Relaxed point defects in Ni5B2 (C2/c)

Each is one defect in a periodic cell, named by the atoms that it adds and removes. Nearby atoms may have rearranged, and its site needn't be the most stable one. Unless it was free, the lattice is the bulk crystal's, which may come from another functional.

One interstitial C atom (B24CNi60), relaxed in r2SCAN with the lattice free:
85
Lattice="4.9239 6.7597 5.0577 -4.9403 6.7822 -5.0718 -1.3363 -0.0089 10.1047" pbc="T T T"
C -2.465 5.646 -2.53
B -4.158 7.79 -2.119
Ni -2.212 4.1 -1.563
Ni -2.257 8.721 -1.601
Ni -3.022 6.464 -0.931
B -1.2 9.963 -0.405
B -1.131 5.442 -0.332
Ni -1.077 2.755 0.371
B -4.417 5.825 0.402
Ni -1.076 7.281 0.382
Ni -1.085 11.789 0.359
Ni -2.563 4.869 0.933
Ni -2.575 9.383 0.931
Ni -0.165 0.357 1.279
Ni -0.155 4.877 1.294
Ni -0.165 9.388 1.258
Ni -3.365 7.117 1.579
B -1.529 3.587 2.127
B -1.553 8.107 2.122
Ni 0.752 11.719 2.132
Ni 0.766 2.789 2.16
Ni 0.76 7.268 2.167
Ni -1.396 1.76 2.906
B 0.88 5.441 2.948
Ni -1.424 6.276 2.889
B -4.736 7.695 2.918
B 0.862 9.864 2.937
Ni -1.434 10.765 2.872
Ni -2.9 4.165 3.466
Ni 2.695 6.397 3.479
Ni -2.923 8.675 3.455
Ni -0.497 4.15 3.795
Ni -0.516 8.637 3.792
Ni -0.506 13.164 3.778
Ni 1.904 4.165 4.138
Ni -3.702 6.413 4.112
Ni 1.895 8.625 4.139
B -1.849 5.458 4.643
B -1.86 9.953 4.631
Ni 0.424 1.753 4.724
Ni 0.41 6.268 4.696
B 3.726 7.678 4.675
Ni 0.417 10.758 4.677
Ni -1.749 2.747 5.393
B -5.135 5.84 5.377
Ni -1.759 7.284 5.426
Ni -1.751 11.774 5.407
B 0.531 3.588 5.465
B 0.519 8.089 5.472
Ni -3.244 4.818 5.976
Ni 2.355 7.103 6.015
Ni -3.237 9.417 5.963
Ni -0.828 0.35 6.322
Ni -0.836 4.878 6.325
Ni -0.826 9.405 6.311
Ni -4.053 7.183 6.608
Ni 1.581 9.366 6.647
Ni 1.569 4.852 6.653
Ni 0.071 2.739 7.211
B -2.107 3.492 7.164
B 3.393 5.815 7.19
Ni 0.093 7.277 7.231
B -2.204 8.178 7.166
Ni 0.082 11.766 7.214
Ni -2.102 10.774 7.935
Ni -2.091 1.711 7.957
B 0.206 5.444 7.985
Ni -2.094 6.323 7.971
B 0.211 9.935 7.981
Ni 2.03 6.407 8.521
Ni -1.161 4.143 8.838
Ni -1.177 8.653 8.845
Ni -1.186 13.165 8.808
Ni 1.243 4.157 9.16
Ni 1.234 8.658 9.172
Ni -0.249 1.745 9.746
Ni -0.256 6.253 9.744
B 3.068 7.671 9.71
Ni -0.266 10.76 9.721
B -0.127 3.582 10.5
B -0.141 8.079 10.507
Ni 1.695 7.095 11.037
Ni 0.904 4.863 11.696
Ni 0.915 9.321 11.704
B 2.719 5.819 12.226

One interstitial O atom (B24Ni60O), relaxed in r2SCAN with the lattice free:
85
Lattice="4.9372 6.7604 5.0643 -4.9365 6.7771 -5.0866 -1.3308 -0.0172 10.1198" pbc="T T T"
B -4.071 7.597 -2.14
Ni -2.24 4.132 -1.594
Ni -2.228 8.538 -1.515
Ni -3.043 6.353 -0.933
B -1.211 5.414 -0.398
B -1.142 9.943 -0.331
Ni -1.104 2.756 0.342
B -4.416 5.831 0.401
Ni -1.089 7.251 0.36
Ni -1.067 11.786 0.374
Ni -2.574 9.365 0.941
Ni -2.575 4.847 0.951
Ni -0.168 0.355 1.262
Ni -0.165 4.854 1.266
Ni -0.166 9.379 1.289
Ni -3.354 7.108 1.576
Ni 0.688 2.655 2.104
B -1.534 3.551 2.118
Ni 0.753 7.287 2.142
B -1.533 8.078 2.118
Ni 0.77 11.777 2.16
O 2.462 3.374 2.534
Ni -1.449 1.718 2.876
B 0.793 5.501 2.942
Ni -1.405 6.252 2.894
B -4.723 7.663 2.908
B 0.87 9.947 2.941
Ni -1.421 10.79 2.879
Ni -2.897 4.144 3.455
Ni 2.67 6.427 3.461
Ni -2.912 8.657 3.458
Ni -0.484 4.118 3.778
Ni -0.507 8.653 3.785
Ni -0.515 13.14 3.781
Ni -3.699 6.396 4.111
Ni 1.891 8.665 4.125
Ni 1.897 4.201 4.215
B -1.861 5.409 4.642
B -1.852 9.96 4.622
Ni 0.409 1.724 4.68
Ni 0.411 6.265 4.71
B 3.731 7.684 4.655
Ni 0.411 10.768 4.693
Ni -1.754 2.739 5.409
B -5.074 5.823 5.447
Ni -1.754 7.242 5.392
Ni -1.752 11.783 5.421
B 0.509 3.547 5.479
B 0.518 8.098 5.459
Ni -3.24 9.306 5.886
Ni -3.234 4.842 5.977
Ni 2.356 7.111 5.991
Ni -0.828 0.367 6.32
Ni -0.837 4.854 6.317
Ni -0.859 9.389 6.323
Ni 1.569 4.85 6.644
Ni -4.013 7.08 6.64
Ni 1.554 9.363 6.646
Ni 0.078 2.717 7.222
B -2.213 3.56 7.161
B 3.38 5.845 7.193
Ni 0.062 7.255 7.207
B -2.136 8.007 7.16
Ni 0.106 11.789 7.225
Ni -2.113 1.73 7.941
B 0.19 5.429 7.983
Ni -2.096 6.22 7.96
B 0.191 9.956 7.984
Ni -2.031 10.852 7.997
Ni 2.011 6.399 8.525
Ni -1.177 4.128 8.813
Ni -1.179 8.653 8.836
Ni -1.175 13.152 8.839
Ni 1.23 4.143 9.16
Ni 1.232 8.66 9.15
Ni -0.276 1.721 9.727
Ni -0.254 6.256 9.742
B 3.073 7.676 9.7
Ni -0.239 10.751 9.759
B -0.201 3.564 10.432
B -0.133 8.093 10.499
Ni 1.7 7.154 11.034
Ni 0.884 4.969 11.616
Ni 0.897 9.375 11.695
B 2.728 5.91 12.241

One interstitial N atom (B24NNi60), relaxed in r2SCAN with the lattice free:
85
Lattice="4.9239 6.759 5.0592 -4.9453 6.7869 -5.0758 -1.3318 -0.0103 10.1052" pbc="T T T"
B -4.168 7.799 -2.141
Ni -2.212 4.1 -1.578
Ni -2.263 8.723 -1.624
Ni -3.025 6.458 -0.946
B -1.201 9.965 -0.429
B -1.11 5.44 -0.332
Ni -1.075 2.761 0.35
Ni -1.085 11.792 0.336
B -4.419 5.829 0.38
Ni -1.075 7.285 0.363
Ni -2.557 4.873 0.92
Ni -2.574 9.39 0.908
Ni -0.163 9.392 1.236
Ni -0.161 0.355 1.261
Ni -0.148 4.876 1.286
Ni -3.363 7.124 1.546
Ni 0.768 2.787 2.138
B -1.526 3.587 2.11
Ni 0.763 7.272 2.15
B -1.551 8.113 2.1
Ni 0.756 11.72 2.104
Ni -1.429 10.769 2.849
Ni -1.393 1.76 2.887
B 0.887 5.445 2.933
Ni -1.424 6.281 2.869
B -4.736 7.7 2.892
B 0.863 9.86 2.915
Ni -2.922 8.677 3.43
Ni -2.899 4.163 3.455
Ni 2.696 6.399 3.459
Ni -0.492 4.153 3.775
Ni -0.514 8.64 3.773
Ni -0.505 13.166 3.753
Ni 1.909 4.167 4.12
Ni -3.705 6.414 4.082
Ni 1.9 8.632 4.122
B -1.844 5.458 4.621
B -1.861 9.954 4.607
Ni 0.429 1.752 4.708
Ni 0.411 6.272 4.678
B 3.727 7.68 4.658
Ni 0.419 10.76 4.656
B -5.152 5.847 5.334
Ni -1.746 2.748 5.369
B 0.535 3.589 5.445
Ni -1.757 7.286 5.405
Ni -1.75 11.774 5.382
B 0.523 8.092 5.454
Ni -3.237 4.829 5.948
Ni -3.239 9.414 5.938
Ni 2.358 7.105 5.997
Ni -0.825 0.347 6.302
Ni -0.833 4.88 6.308
Ni -0.825 9.406 6.287
Ni 1.574 4.853 6.633
Ni -4.051 7.187 6.58
Ni 1.584 9.369 6.631
B -2.094 3.488 7.142
B -2.201 8.186 7.145
Ni 0.076 2.74 7.19
B 3.394 5.814 7.17
Ni 0.09 7.277 7.212
Ni 0.086 11.765 7.192
N -3.797 5.638 7.553
Ni -2.085 1.712 7.939
Ni -2.101 10.774 7.911
B 0.213 5.445 7.966
Ni -2.094 6.325 7.956
B 0.213 9.933 7.96
Ni 2.033 6.406 8.503
Ni -1.156 4.145 8.816
Ni -1.175 8.654 8.825
Ni -1.19 13.17 8.775
Ni 1.249 4.154 9.139
Ni 1.236 8.656 9.152
Ni -0.242 1.739 9.728
Ni -0.254 6.254 9.725
B 3.072 7.67 9.692
Ni -0.263 10.761 9.697
B -0.12 3.579 10.479
B -0.137 8.081 10.489
Ni 1.698 7.092 11.017
Ni 0.911 4.86 11.677
Ni 0.924 9.323 11.685
B 2.72 5.814 12.203

One interstitial F atom (B24FNi60), relaxed in r2SCAN with the lattice free:
85
Lattice="4.9597 6.7659 5.0763 -4.9339 6.768 -5.1034 -1.3268 -0.0233 10.1421" pbc="T T T"
B -4.052 7.735 -2.187
Ni -2.21 8.684 -1.668
Ni -2.18 3.918 -1.449
Ni -2.999 6.544 -0.792
B -1.16 9.949 -0.461
B -1.149 5.435 -0.385
Ni -1.101 11.793 0.258
Ni -1.052 2.706 0.354
B -4.387 5.802 0.373
Ni -0.995 7.265 0.363
Ni -2.55 4.84 0.911
Ni -2.541 9.363 0.867
Ni -0.123 0.344 1.237
Ni -0.123 9.373 1.219
Ni -0.143 4.869 1.251
Ni -3.323 7.109 1.575
Ni 0.606 11.644 1.997
Ni 0.79 2.775 2.117
B -1.493 3.556 2.094
Ni 0.833 7.259 2.141
B -1.518 8.117 2.088
Ni -1.448 10.718 2.83
Ni -1.371 1.731 2.871
B 0.893 5.428 2.919
Ni -1.36 6.285 2.867
B -4.708 7.7 2.88
B 0.933 9.876 2.91
Ni -2.878 4.147 3.399
Ni -2.878 8.663 3.439
Ni 2.756 6.366 3.455
Ni -0.397 13.142 3.732
Ni -0.482 4.133 3.772
Ni -0.466 8.63 3.755
Ni 1.915 4.14 4.099
Ni -3.651 6.415 4.063
Ni 1.926 8.554 4.108
B -1.814 5.454 4.601
B -1.8 9.948 4.603
Ni 0.446 10.755 4.629
Ni 0.441 1.78 4.671
Ni 0.467 6.241 4.685
B 3.777 7.644 4.65
Ni -1.707 2.708 5.406
B -5.052 5.821 5.359
Ni -1.687 7.267 5.421
B 0.559 8.073 5.447
Ni -1.708 11.78 5.366
B 0.548 3.598 5.454
Ni -3.202 4.712 5.766
Ni -3.167 9.468 5.942
Ni 2.423 7.096 6.012
Ni -0.785 0.354 6.305
Ni -0.844 4.88 6.318
Ni -0.775 9.391 6.295
Ni -4.021 7.338 6.423
Ni 1.58 4.863 6.638
Ni 1.637 9.358 6.611
B -2.174 8.146 7.14
Ni 0.104 2.757 7.206
B -2.149 3.521 7.161
B 3.479 5.794 7.171
Ni 0.207 7.303 7.22
Ni 0.119 11.736 7.183
F -3.764 5.616 7.558
Ni -2.074 10.762 7.909
Ni -2.057 1.713 7.96
B 0.213 5.46 7.982
B 0.277 9.904 7.962
Ni -1.847 6.377 8.053
Ni 2.113 6.391 8.515
Ni -1.143 4.144 8.841
Ni -1.118 8.649 8.831
Ni -1.098 13.153 8.799
Ni 1.27 4.158 9.141
Ni 1.3 8.658 9.184
Ni -0.215 1.782 9.724
B 3.145 7.656 9.7
Ni -0.247 10.756 9.688
Ni -0.14 6.228 9.792
B -0.085 3.609 10.503
B -0.081 8.073 10.511
Ni 1.777 7.113 11.055
Ni 0.937 4.887 11.699
Ni 0.969 9.337 11.718
B 2.8 5.826 12.235

One interstitial S atom (B24Ni60S), relaxed in r2SCAN with the lattice free:
85
Lattice="4.9518 6.8038 5.0629 -4.9121 6.7939 -5.088 -1.3577 -0.0227 10.1469" pbc="T T T"
B -4.055 7.607 -2.125
Ni -2.189 4.098 -1.6
Ni -2.27 8.669 -1.517
Ni -2.989 6.347 -0.941
B -1.169 5.357 -0.379
B -1.141 10.019 -0.365
Ni -1.084 2.738 0.33
B -4.367 5.814 0.395
Ni -1.037 7.22 0.35
Ni -0.985 11.84 0.359
Ni -2.529 9.359 0.925
Ni -2.53 4.827 0.953
Ni -0.143 0.333 1.242
Ni -0.115 9.388 1.238
Ni -0.093 4.832 1.252
Ni -3.3 7.09 1.574
Ni 0.703 2.604 2.084
B -1.472 3.523 2.112
Ni 0.816 7.273 2.113
B -1.475 8.071 2.097
Ni 0.847 11.803 2.127
B 2.376 3.49 2.508
Ni -1.336 10.817 2.848
Ni -1.436 1.682 2.868
B 0.898 5.466 2.915
Ni -1.344 6.239 2.875
B -4.668 7.681 2.912
B 0.918 9.975 2.907
Ni -2.848 4.118 3.434
Ni 2.751 6.449 3.433
Ni -2.853 8.679 3.425
Ni -0.443 8.676 3.743
Ni -0.422 4.104 3.77
Ni -0.448 13.165 3.769
Ni -3.662 6.38 4.082
Ni 1.947 8.675 4.09
Ni 1.962 4.248 4.237
B -1.821 5.367 4.609
B 3.786 7.715 4.632
B -1.79 10.001 4.586
Ni 0.414 1.702 4.696
Ni 0.493 6.271 4.665
Ni 0.48 10.794 4.672
Ni -1.677 7.212 5.272
Ni -1.737 2.741 5.414
B -5.041 5.812 5.438
B 0.584 8.105 5.427
Ni -1.678 11.821 5.406
B 0.56 3.528 5.481
Ni -3.223 9.39 5.91
Ni -3.195 4.829 5.955
Ni 2.406 7.115 5.97
Ni -0.79 0.349 6.333
Ni -0.776 4.844 6.274
Ni -0.781 9.437 6.28
Ni 1.609 9.373 6.633
Ni 1.613 4.846 6.676
Ni -4.043 7.056 6.671
Ni 0.103 2.714 7.228
B -2.166 3.578 7.18
B 3.419 5.86 7.186
Ni 0.136 7.224 7.194
S -2.119 7.96 7.184
Ni 0.146 11.808 7.219
Ni -2.085 1.731 7.95
B 0.215 5.398 7.993
Ni -2.062 6.042 7.981
B 0.265 9.989 7.982
Ni -2.064 10.907 7.989
Ni 2.056 6.418 8.539
Ni -1.113 13.205 8.839
Ni -1.12 4.069 8.88
Ni -1.15 8.716 8.916
Ni 1.272 8.686 9.145
Ni 1.29 4.157 9.168
Ni -0.258 1.724 9.73
Ni -0.213 6.27 9.739
B 3.138 7.711 9.705
Ni -0.192 10.795 9.745
B -0.079 3.553 10.518
B -0.075 8.105 10.518
Ni 1.766 7.222 11.041
Ni 0.957 5.028 11.587
Ni 0.93 9.412 11.699
B 2.785 5.927 12.231

One interstitial Al atom (AlB24Ni60), relaxed in r2SCAN with the lattice free:
85
Lattice="4.9708 6.8181 5.08 -4.8983 6.7773 -5.0957 -1.3479 -0.0189 10.1614" pbc="T T T"
B -4.152 7.62 -2.115
Ni -2.176 4.004 -1.618
Ni -3.093 6.094 -1.005
Al -2.274 8.147 -0.87
B -1.136 10.11 -0.477
B -1.199 5.246 -0.375
Ni -1.144 2.752 0.366
B -4.441 5.757 0.41
Ni -1.004 11.867 0.393
Ni -0.85 7.021 0.5
Ni -2.538 4.811 0.997
Ni -2.542 9.528 0.999
Ni -0.159 9.384 1.21
Ni -0.146 0.36 1.257
Ni -0.074 4.789 1.288
Ni -3.263 7.15 1.425
Ni 0.729 2.652 2.142
B -1.475 8.072 2.072
B -1.495 3.542 2.157
Ni 0.855 7.325 2.221
Ni 0.845 11.794 2.15
Ni -1.457 1.715 2.897
B 0.913 5.47 2.936
Ni -1.349 6.262 2.917
B -4.615 7.655 2.887
B 0.878 9.932 2.909
Ni -1.313 10.844 2.868
Ni -2.87 8.705 3.288
Ni -2.866 4.146 3.497
Ni 2.758 6.442 3.515
Ni -0.444 4.144 3.798
Ni -0.504 8.651 3.799
Ni -0.481 13.19 3.818
Ni 1.898 8.663 4.143
Ni 1.942 4.222 4.196
Ni -3.616 6.488 4.197
B -1.761 10.038 4.604
Ni 0.334 1.802 4.702
B -1.841 5.39 4.668
Ni 0.502 6.284 4.714
B 3.769 7.753 4.676
Ni 0.471 10.735 4.717
Ni -1.813 2.798 5.411
B 0.559 3.636 5.505
B -4.994 5.866 5.512
Ni -1.635 7.177 5.464
B 0.515 8.14 5.508
Ni -1.627 11.826 5.511
Ni -3.167 9.097 5.558
Ni 2.395 7.196 6.041
Ni -3.198 4.902 6.073
Ni -0.817 0.39 6.344
Ni -0.802 4.888 6.354
Ni -0.884 9.439 6.391
Ni 1.583 4.956 6.697
Ni 1.545 9.419 6.711
Ni -3.995 7.156 6.827
Ni 0.03 2.714 7.196
B -2.133 3.559 7.204
B 3.404 5.915 7.229
B -2.105 7.994 7.185
Ni 0.074 7.297 7.275
Ni 0.305 11.966 7.313
Ni -3.194 9.535 7.711
Ni -2.171 1.721 7.958
B 0.201 5.456 8.045
B 0.192 10.081 8.039
Ni -2.05 6.205 8.098
Ni -1.745 11.141 8.122
Ni 2.037 6.48 8.57
Ni -1.101 4.084 8.92
Ni -1.199 8.698 8.916
Ni -1.054 13.283 8.917
Ni 1.324 4.206 9.209
Ni 1.225 8.72 9.2
Ni -0.332 1.786 9.694
Ni -0.122 6.196 9.836
B 3.088 7.767 9.75
Ni -0.137 10.818 9.868
B -0.134 8.063 10.548
B 0.019 3.536 10.591
Ni 1.733 7.176 11.074
Ni 0.909 9.418 11.698
Ni 0.991 4.861 11.774
B 2.761 6.025 12.3
